Relaxed point defects in FMgSrP (P4/nmm)

Each is one defect in a periodic cell, named by the atoms that it adds and removes. Nearby atoms may have rearranged, and its site needn't be the most stable one. Unless it was free, the lattice is the bulk crystal's, which may come from another functional.

Mg in place of one P atom (F16Mg17P15Sr16, charge +2, atomic moments summing to 0.2 μB), loosely relaxed in r2SCAN:
64
Lattice="-8.3705 -8.3705 0 8.3705 -8.3705 0 0 -8.3705 9.0465" pbc="T T T"
F -1.016 -15.692 0.022
F -3.073 -13.592 0.043
F 1.057 -13.616 0.017
F 3.14 -11.552 0.036
F -5.23 -11.46 0.035
F -1.036 -11.527 0.025
F -7.314 -9.396 0.018
F -3.185 -9.397 0.045
F 5.297 -9.422 0.043
F -5.257 -7.321 0.019
F -3.186 -5.246 0.045
F -1.036 -3.115 0.026
Sr 1.049 -15.691 1.408
Sr 1.048 -11.571 1.363
Sr -3.128 -11.498 1.401
Sr 5.242 -11.515 1.401
Sr -3.236 -7.321 1.405
Sr 5.293 -7.322 1.359
Sr 1.048 -3.072 1.362
Sr 1.046 -7.322 1.481
P -1.034 -17.752 3.05
P -5.256 -13.595 2.954
P -1.031 -9.407 2.956
P 3.115 -9.419 2.954
P -1.031 -5.237 2.956
P 3.104 -13.665 3.095
P -1.035 -13.632 3.051
P -5.266 -9.349 3.095
Mg -3.172 -13.613 4.49
Mg 5.258 -13.629 4.507
Mg -5.254 -11.492 4.493
Mg -1.035 -11.509 4.486
Mg 3.116 -11.521 4.493
Mg 7.336 -11.504 4.485
Mg -3.113 -9.384 4.508
Mg 1.047 -9.425 4.503
Mg 5.2 -9.4 4.489
Mg -1.017 -7.321 4.499
Mg 3.12 -7.321 4.488
Mg 1.047 -5.217 4.502
Mg 1.026 -17.755 4.576
Mg -1.099 -15.692 4.608
Mg 1.025 -13.629 4.577
Mg 3.162 -15.692 4.716
P 1.038 -19.864 6.022
P -3.216 -15.693 6.022
P -3.141 -11.507 5.961
P 1.038 -11.521 6.023
P 5.23 -11.506 5.961
P 1.056 -7.321 5.99
P 5.337 -15.691 6.053
Mg 1.099 -15.691 7.426
Sr -1.266 -17.96 7.632
Sr -1.265 -13.424 7.633
Sr -0.992 -22.011 7.695
Sr 3.376 -17.974 7.653
Sr -5.269 -17.738 7.687
Sr -5.269 -13.646 7.688
Sr 3.376 -13.41 7.654
Sr -0.993 -9.373 7.696
F 1.065 -17.479 8.501
F 1.066 -13.904 8.503
F -0.707 -15.692 8.562
F 2.865 -15.692 8.675

Mg in place of one P atom (F16Mg17P15Sr16, charge -2, atomic moments summing to 0.3 μB), relaxed in r2SCAN:
64
Lattice="-8.3705 -8.3705 0 8.3705 -8.3705 0 0 -8.3705 9.0465" pbc="T T T"
F -1.012 -15.692 0.004
F -7.32 -9.393 -0.001
F -5.261 -7.322 0.006
F 1.046 -9.487 0.055
F -1.141 -7.321 0.083
F 3.228 -7.321 0.085
F 1.047 -5.157 0.055
Sr 1.049 -7.322 1.262
Sr -3.139 -11.506 1.354
Sr 1.047 -11.544 1.366
Sr 5.231 -11.507 1.353
Sr -3.196 -7.321 1.392
Sr 5.292 -7.321 1.384
Sr 1.047 -3.099 1.366
Sr 1.05 -15.691 1.455
P -1.108 -17.837 2.946
P -1.108 -13.548 2.944
P 3.212 -13.546 2.948
P -5.158 -9.467 2.948
P -5.236 -13.594 3
P -1.035 -9.418 3.006
P 3.135 -9.419 3
P -1.035 -5.224 3.005
Mg 1.051 -17.697 4.445
Mg 1.05 -13.686 4.444
Mg -1.037 -19.857 4.503
Mg -1.026 -15.692 4.528
Mg 3.126 -15.692 4.531
Mg -3.145 -13.609 4.509
Mg 5.246 -13.606 4.515
Mg -5.233 -11.487 4.502
Mg -1.037 -11.527 4.502
Mg 3.137 -11.526 4.503
Mg -3.125 -9.406 4.515
Mg 1.05 -9.415 4.502
Mg 5.226 -9.404 4.509
Mg -1.015 -7.321 4.495
Mg 3.115 -7.321 4.487
Mg 1.05 -5.227 4.502
P 1.051 -19.888 5.984
P -3.234 -15.692 6
P 5.332 -15.691 6.004
P -3.136 -11.508 6.016
P 1.05 -11.495 5.984
P 5.235 -11.505 6.017
P 1.051 -7.321 6.008
Mg 1.048 -15.692 6.378
Sr -1.023 -21.993 7.674
Sr -5.25 -17.76 7.67
Sr -1.1 -17.802 7.732
Sr 3.193 -17.805 7.733
Sr -5.25 -13.625 7.671
Sr -1.099 -13.582 7.732
Sr 3.192 -13.58 7.734
Sr -1.023 -9.391 7.675
F -3.097 -21.972 9.04
F 1.051 -21.991 9.045
F -1.043 -19.9 9.031
F 3.137 -19.908 9.032
F -5.233 -19.847 9.032
F -3.178 -17.78 9.039
F 5.274 -17.782 9.04
F -3.177 -13.605 9.039
F -1.042 -11.485 9.032

Mg in place of one P atom (F16Mg17P15Sr16, charge +4, atomic moments summing to 0.3 μB), loosely relaxed in r2SCAN:
64
Lattice="-8.3705 -8.3705 0 8.3705 -8.3705 0 0 -8.3705 9.0465" pbc="T T T"
F -1.049 -15.691 0.01
F -3.097 -13.596 0.041
F 1.049 -13.592 0.007
F -5.224 -11.469 0.045
F -1.051 -11.546 0.043
F 3.146 -11.544 0.045
F -7.321 -9.421 0.007
F -3.174 -9.422 0.044
F 5.273 -9.417 0.041
F -5.22 -7.322 0.005
F -3.174 -5.221 0.045
F -1.05 -3.096 0.044
Sr 1.052 -15.692 1.322
Sr 1.047 -11.512 1.323
Sr -3.14 -7.322 1.319
Sr 5.24 -7.321 1.322
Sr 1.049 -3.131 1.323
Sr -3.136 -11.508 1.405
Sr 5.235 -11.504 1.406
Sr 1.043 -7.322 1.707
P -1.024 -17.763 3.033
P -5.244 -13.614 2.993
P -1.024 -13.62 3.033
P 3.121 -13.623 3.032
P -5.249 -9.391 3.032
P -1.028 -9.4 2.994
P 3.127 -9.401 2.994
P -1.028 -5.243 2.994
Mg 1.049 -17.898 4.41
Mg -1.161 -15.691 4.405
Mg 3.26 -15.692 4.406
Mg 1.049 -13.484 4.411
Mg -5.215 -15.692 4.536
Mg -7.321 -13.584 4.542
Mg -3.153 -13.597 4.506
Mg 5.251 -13.6 4.506
Mg -5.228 -11.523 4.503
Mg -1.044 -11.49 4.504
Mg 3.142 -11.491 4.503
Mg 7.327 -11.523 4.504
Mg -3.12 -9.414 4.506
Mg 1.05 -9.429 4.542
Mg 5.217 -9.415 4.506
Mg -1.058 -7.322 4.537
P 1.05 -19.822 6.03
P -3.081 -15.691 6.027
P 5.181 -15.693 6.027
P 1.049 -11.56 6.031
P -3.136 -11.506 5.977
P 5.234 -11.507 5.976
P 1.05 -7.321 6.013
Sr -1.277 -18.019 7.644
Sr 3.373 -18.018 7.647
Sr -1.276 -13.365 7.646
Sr 3.373 -13.366 7.647
Sr -1.009 -22.005 7.715
Sr -5.262 -17.752 7.716
Sr -5.262 -13.633 7.716
Sr -1.009 -9.378 7.716
Mg 1.045 -15.692 7.787
F 1.047 -17.497 8.597
F -0.766 -15.692 8.59
F 2.857 -15.692 8.581
F 1.048 -13.887 8.599

One F vacancy (F31Mg32P32Sr32, charge +1), relaxed in r2SCAN:
127
Lattice="8.3705 8.3705 -9.0465 8.3705 -8.3705 -9.0465 -8.3705 8.3705 -9.0465" pbc="T T T"
P 7.32 7.332 -24.109
Mg 7.323 5.231 -22.614
Mg 5.228 7.328 -22.617
Mg 7.317 9.417 -22.586
Mg 5.228 11.506 -22.617
P 5.222 5.235 -21.122
P 9.415 5.236 -21.126
P 5.224 9.417 -21.114
Sr 3.138 3.294 -19.579
Sr 11.509 3.145 -19.455
Sr 7.306 3.124 -19.443
Sr 7.318 7.318 -19.436
Sr 3.139 7.354 -19.441
Sr 3.139 11.48 -19.441
F 7.341 1.046 -18.078
F 11.51 1.046 -18.108
F 15.678 1.046 -18.078
F 1.139 3.046 -18.092
F 5.139 3.046 -18.093
F 9.41 3.137 -18.102
F 3.139 5.248 -18.108
F 7.299 5.206 -18.093
F 11.509 5.229 -18.09
F 1.048 7.318 -18.082
F 5.23 7.318 -18.082
F 9.41 7.317 -18.093
F 3.139 9.417 -18.078
F 7.322 9.417 -18.097
F 1.048 11.516 -18.082
F 3.139 13.585 -18.108
Sr 9.446 1.046 -16.744
Sr 13.573 1.046 -16.744
Sr 1.062 5.213 -16.742
Sr 5.216 5.213 -16.742
Sr 9.411 5.225 -16.75
Sr 1.041 9.417 -16.73
Sr 5.237 9.417 -16.73
Sr 1.061 13.62 -16.742
Sr 0.89 1.046 -16.605
Sr 5.387 1.047 -16.605
P 3.14 -1.019 -15.096
P 7.329 -1.039 -15.063
P 11.51 -1.04 -15.071
P -1.05 3.131 -15.062
P 3.139 3.112 -15.095
P 7.329 3.131 -15.062
P 11.51 3.133 -15.071
P -1.051 7.323 -15.06
P 3.14 7.321 -15.069
P 7.33 7.324 -15.06
P -1.051 11.51 -15.06
P 3.14 11.513 -15.069
Mg 3.138 -3.135 -13.582
Mg 7.324 -3.139 -13.568
Mg 11.509 -3.133 -13.598
Mg 1.049 -1.044 -13.566
Mg 5.23 -1.044 -13.565
Mg 9.421 -1.043 -13.571
Mg 3.139 1.046 -13.567
Mg 11.509 1.046 -13.568
Mg 1.048 3.137 -13.565
Mg 5.23 3.137 -13.565
Mg 9.421 3.135 -13.571
Mg -1.047 5.232 -13.568
Mg 3.139 5.228 -13.582
Mg 7.324 5.232 -13.568
Mg 11.509 5.225 -13.598
Mg -3.141 7.327 -13.576
Mg 1.047 7.325 -13.571
Mg 5.232 7.325 -13.571
Mg -1.051 9.417 -13.554
Mg 3.138 9.417 -13.568
Mg -3.141 11.507 -13.576
Mg 1.047 11.509 -13.571
Mg 7.331 1.046 -13.54
P 5.232 -3.134 -12.079
P 9.425 -3.136 -12.076
P 1.048 1.046 -12.07
P 5.229 1.046 -12.07
P 9.423 1.046 -12.068
P -3.148 5.228 -12.076
P 1.045 5.227 -12.079
P 5.232 5.227 -12.079
P 9.425 5.228 -12.076
P 1.042 9.417 -12.07
P 5.234 9.417 -12.07
P -3.165 9.417 -12.043
Sr -5.232 7.168 -10.533
Sr 7.342 -5.247 -10.396
Sr 7.33 -1.053 -10.389
Sr 3.139 -1.049 -10.394
Sr -1.053 3.145 -10.389
Sr 3.139 3.142 -10.394
Sr 7.33 3.145 -10.389
Sr -1.065 7.339 -10.396
Sr 3.139 7.318 -10.409
Sr 7.342 7.339 -10.396
F 5.238 -5.233 -9.056
F 7.326 1.046 -9.05
F 1.04 7.326 -9.056
F 5.238 7.326 -9.056
F 7.349 -3.164 -9.047
F 5.238 -1.053 -9.046
F 3.139 1.046 -9.047
F -3.141 3.145 -9.036
F 1.039 3.145 -9.046
F 5.238 3.146 -9.046
F 3.139 5.234 -9.043
F -1.072 5.256 -9.047
F 7.349 5.256 -9.047
F -7.233 7.416 -9.045
F -3.233 7.417 -9.046
Sr 5.238 -3.145 -7.703
Sr 1.044 1.046 -7.699
Sr 5.234 1.046 -7.699
Sr -3.154 5.25 -7.696
Sr 1.04 5.238 -7.703
Sr 5.238 5.238 -7.703
P 3.14 -1.044 -6.023
P -1.04 3.139 -6.013
P 3.139 3.136 -6.023
Mg 1.049 -1.044 -4.53
Mg -1.043 1.046 -4.508
Mg 3.139 1.046 -4.522
Mg -3.139 3.138 -4.524
Mg 1.049 3.137 -4.53
P 1.072 1.046 -2.998

P in place of one Mg atom (F32Mg31P33Sr32, charge +3), relaxed in r2SCAN:
128
Lattice="8.3705 8.3705 -9.0465 8.3705 -8.3705 -9.0465 -8.3705 8.3705 -9.0465" pbc="T T T"
P 7.343 7.307 -24.121
Mg 7.311 9.417 -22.725
Mg 7.295 5.201 -22.614
Mg 5.233 7.312 -22.605
Mg 9.356 7.261 -22.617
Mg 11.51 5.217 -22.506
P 5.229 5.225 -21.108
P 9.403 5.248 -21.111
P 5.315 9.417 -21.129
Sr 3.139 3.137 -19.456
Sr 7.32 3.127 -19.452
Sr 11.51 3.118 -19.431
Sr 3.139 7.296 -19.43
Sr 7.285 7.266 -19.43
Sr 3.139 11.538 -19.43
F 3.139 1.046 -18.071
F 7.345 1.046 -18.104
F 11.51 1.046 -18.092
F 15.674 1.046 -18.103
F 9.414 3.142 -18.091
F 1.059 3.157 -18.061
F 5.219 3.158 -18.061
F 7.337 5.219 -18.093
F 11.51 5.21 -18.081
F 1.047 7.326 -18.093
F 5.231 7.326 -18.093
F 9.399 7.336 -18.124
F 3.139 9.417 -18.093
F 1.048 11.508 -18.093
F 5.231 11.508 -18.093
F 1.059 15.676 -18.061
F 3.139 5.198 -18.012
Sr 1.001 1.046 -16.803
Sr 5.277 1.046 -16.803
Sr 9.439 1.046 -16.753
Sr 13.58 1.046 -16.753
Sr 0.988 5.272 -16.758
Sr 5.29 5.272 -16.758
Sr 1.016 9.417 -16.759
Sr 5.262 9.417 -16.759
Sr 0.988 13.561 -16.758
Sr 9.429 5.236 -16.732
P 7.306 -1.064 -15.075
P -1.028 3.156 -15.075
P 7.306 3.156 -15.075
P 3.139 7.244 -15.059
P -1.052 7.328 -15.077
P 7.33 7.328 -15.078
P -1.052 11.506 -15.077
P 3.139 11.589 -15.059
P 11.51 -1.041 -15.045
P 11.51 3.133 -15.045
P 3.139 -0.727 -14.896
P 3.139 2.819 -14.896
Mg 7.338 1.046 -13.679
Mg 7.354 -3.169 -13.568
Mg 11.51 -3.146 -13.568
Mg 5.294 -1.11 -13.571
Mg 9.416 -1.059 -13.559
P 3.139 1.046 -13.569
Mg 11.51 1.046 -13.562
Mg -3.137 3.151 -13.559
Mg 0.985 3.202 -13.571
Mg 5.294 3.202 -13.571
Mg 9.416 3.151 -13.559
Mg -1.075 5.262 -13.568
Mg 7.354 5.262 -13.568
Mg -3.15 7.336 -13.571
Mg 1.034 7.324 -13.582
Mg 5.245 7.324 -13.582
Mg -1.053 9.417 -13.567
Mg 3.139 9.417 -13.568
Mg -3.15 11.498 -13.571
Mg 1.034 11.509 -13.582
Mg 3.139 5.246 -13.46
P 1.365 1.046 -12.244
P 4.913 1.046 -12.244
P 5.246 -3.123 -12.065
P 9.419 -3.146 -12.061
P 9.334 1.046 -12.082
P -3.141 5.238 -12.061
P 1.032 5.215 -12.065
P 5.246 5.215 -12.065
P 9.419 5.238 -12.061
P -3.139 9.417 -12.062
P 1.052 9.417 -12.091
P 5.227 9.417 -12.091
Sr 7.329 -5.244 -10.405
Sr 7.364 -1.105 -10.384
Sr -1.086 3.197 -10.384
Sr 7.364 3.197 -10.384
Sr -5.231 7.326 -10.41
Sr -1.05 7.336 -10.405
Sr 3.139 7.345 -10.385
Sr 7.329 7.336 -10.405
Sr 3.139 -1.092 -10.335
Sr 3.139 3.184 -10.335
F 5.251 -1.034 -9.077
F -1.011 1.046 -9.129
F 3.139 1.046 -9.069
F 7.29 1.046 -9.129
F 1.028 3.127 -9.077
F 5.251 3.127 -9.078
F 5.235 -5.229 -9.045
F 7.312 -3.151 -9.047
F -1.033 5.244 -9.047
F 7.312 5.244 -9.047
F -5.231 5.264 -8.966
F 3.139 5.252 -9.035
F -3.151 7.305 -9.014
F 1.044 7.321 -9.045
F 5.235 7.321 -9.045
Sr 5.22 -3.135 -7.686
Sr 1.049 1.046 -7.683
Sr 5.23 1.046 -7.683
Sr -3.081 5.191 -7.711
Sr 1.058 5.227 -7.686
Sr 5.22 5.227 -7.686
P 3.139 -1.046 -6.029
P -1.04 3.135 -6.031
P 3.139 3.138 -6.029
Mg 3.139 -3.132 -4.521
Mg 1.058 -1.035 -4.524
Mg -1.039 1.046 -4.521
Mg 3.139 1.046 -4.522
Mg -3.126 3.139 -4.535
Mg 1.058 3.127 -4.524
P 1.047 1.046 -3.016

One Mg vacancy (F32Mg31P32Sr32, charge -2), relaxed in r2SCAN:
127
Lattice="8.3705 8.3705 -9.0465 8.3705 -8.3705 -9.0465 -8.3705 8.3705 -9.0465" pbc="T T T"
P 7.347 7.368 -24.102
Mg 7.389 5.297 -22.615
Mg 5.246 7.338 -22.635
P 5.246 5.245 -21.132
P 9.458 5.259 -21.131
P 5.194 9.417 -21.118
Sr 3.139 7.344 -19.461
Sr 7.341 7.347 -19.454
Sr 3.139 11.491 -19.461
Sr 3.139 3.147 -19.441
Sr 7.329 3.145 -19.447
Sr 11.51 3.162 -19.449
F 3.139 1.046 -18.136
F 7.312 1.047 -18.101
F 11.51 1.047 -18.093
F 1.039 3.139 -18.118
F 5.238 3.139 -18.118
F 9.416 3.141 -18.093
F 7.327 5.228 -18.093
F 3.139 5.256 -18.136
F 1.053 7.33 -18.091
F 5.225 7.33 -18.091
F 9.417 7.318 -18.067
F 3.139 9.417 -18.093
F 1.052 11.504 -18.091
F 5.225 11.504 -18.091
F 3.139 13.578 -18.136
F 1.039 15.695 -18.118
F 7.299 9.417 -18.049
Sr 1.092 1.047 -16.703
Sr 5.186 1.046 -16.704
Sr 9.393 1.047 -16.74
Sr 13.626 1.047 -16.74
Sr 1.07 5.215 -16.73
Sr 5.209 5.214 -16.73
Sr 9.412 5.229 -16.74
Sr 1.066 9.417 -16.722
Sr 5.212 9.417 -16.722
Sr 1.069 13.62 -16.73
P 3.14 -1.131 -15.209
P 3.139 3.224 -15.209
P 7.301 -1.003 -15.055
P 11.51 -1.047 -15.078
P -1.023 3.096 -15.055
P 7.301 3.096 -15.054
P 11.51 3.14 -15.078
P -1.034 7.309 -15.054
P 7.312 7.309 -15.054
P 3.139 7.361 -15.069
P -1.034 11.525 -15.054
P 3.139 11.473 -15.069
Mg 3.139 -3.118 -13.651
Mg 3.139 5.211 -13.651
Mg 7.26 -3.074 -13.568
Mg 11.51 -3.124 -13.557
Mg 9.404 -1.033 -13.588
Mg 1.225 -0.865 -13.572
Mg 5.054 -0.865 -13.571
Mg 11.51 1.047 -13.576
Mg 1.225 2.959 -13.571
Mg 5.053 2.958 -13.571
Mg -3.125 3.126 -13.588
Mg 9.404 3.126 -13.588
Mg -0.982 5.167 -13.569
Mg 7.26 5.167 -13.569
Mg 11.51 5.217 -13.557
Mg -3.119 7.305 -13.571
Mg 1.06 7.31 -13.553
Mg 5.218 7.31 -13.553
Mg 9.397 7.305 -13.571
Mg -1.031 9.417 -13.579
Mg 3.139 9.417 -13.563
Mg 7.309 9.417 -13.579
Mg -3.119 11.53 -13.571
Mg 1.06 11.524 -13.553
Mg -1.026 1.047 -13.484
Mg 7.304 1.046 -13.484
P 5.191 -3.112 -12.085
P 9.402 -3.126 -12.085
P 9.455 1.047 -12.071
P -3.124 5.219 -12.085
P 1.087 5.206 -12.084
P 5.191 5.205 -12.085
P 9.402 5.219 -12.085
P -3.13 9.417 -12.092
P 1.046 9.417 -12.062
P 5.232 9.417 -12.062
P 0.963 1.047 -11.928
P 5.316 1.047 -11.928
Sr 7.32 -5.226 -10.401
Sr 3.139 -1 -10.438
Sr 7.308 -1.024 -10.407
Sr -1.029 3.117 -10.407
Sr 3.139 3.093 -10.438
Sr 7.307 3.116 -10.407
Sr -5.232 7.317 -10.395
Sr -1.042 7.319 -10.401
Sr 3.139 7.302 -10.402
Sr 7.32 7.319 -10.401
F 7.337 -7.324 -9.055
F -3.132 7.325 -9.072
F 5.233 -5.23 -9.046
F 3.139 -3.126 -9.041
F 7.322 -3.142 -9.046
F 5.231 -1.052 -9.02
F 3.139 1.047 -9.005
F 7.35 1.046 -9.002
F 1.047 3.145 -9.02
F 5.231 3.146 -9.02
F -1.043 5.235 -9.047
F 3.139 5.219 -9.041
F 7.322 5.235 -9.047
F 1.046 7.323 -9.046
F 5.233 7.323 -9.046
Sr 5.237 -3.142 -7.694
Sr 1.039 1.047 -7.699
Sr 5.24 1.047 -7.698
Sr -3.162 5.249 -7.684
Sr 1.041 5.235 -7.694
Sr 5.238 5.235 -7.694
P 3.139 -1.056 -6
P 3.139 3.149 -6
P -1.058 3.155 -6.007
Mg 3.139 1.047 -4.522
Mg -3.153 3.154 -4.507
Mg 1.027 3.159 -4.524
P 1.037 1.047 -3.046
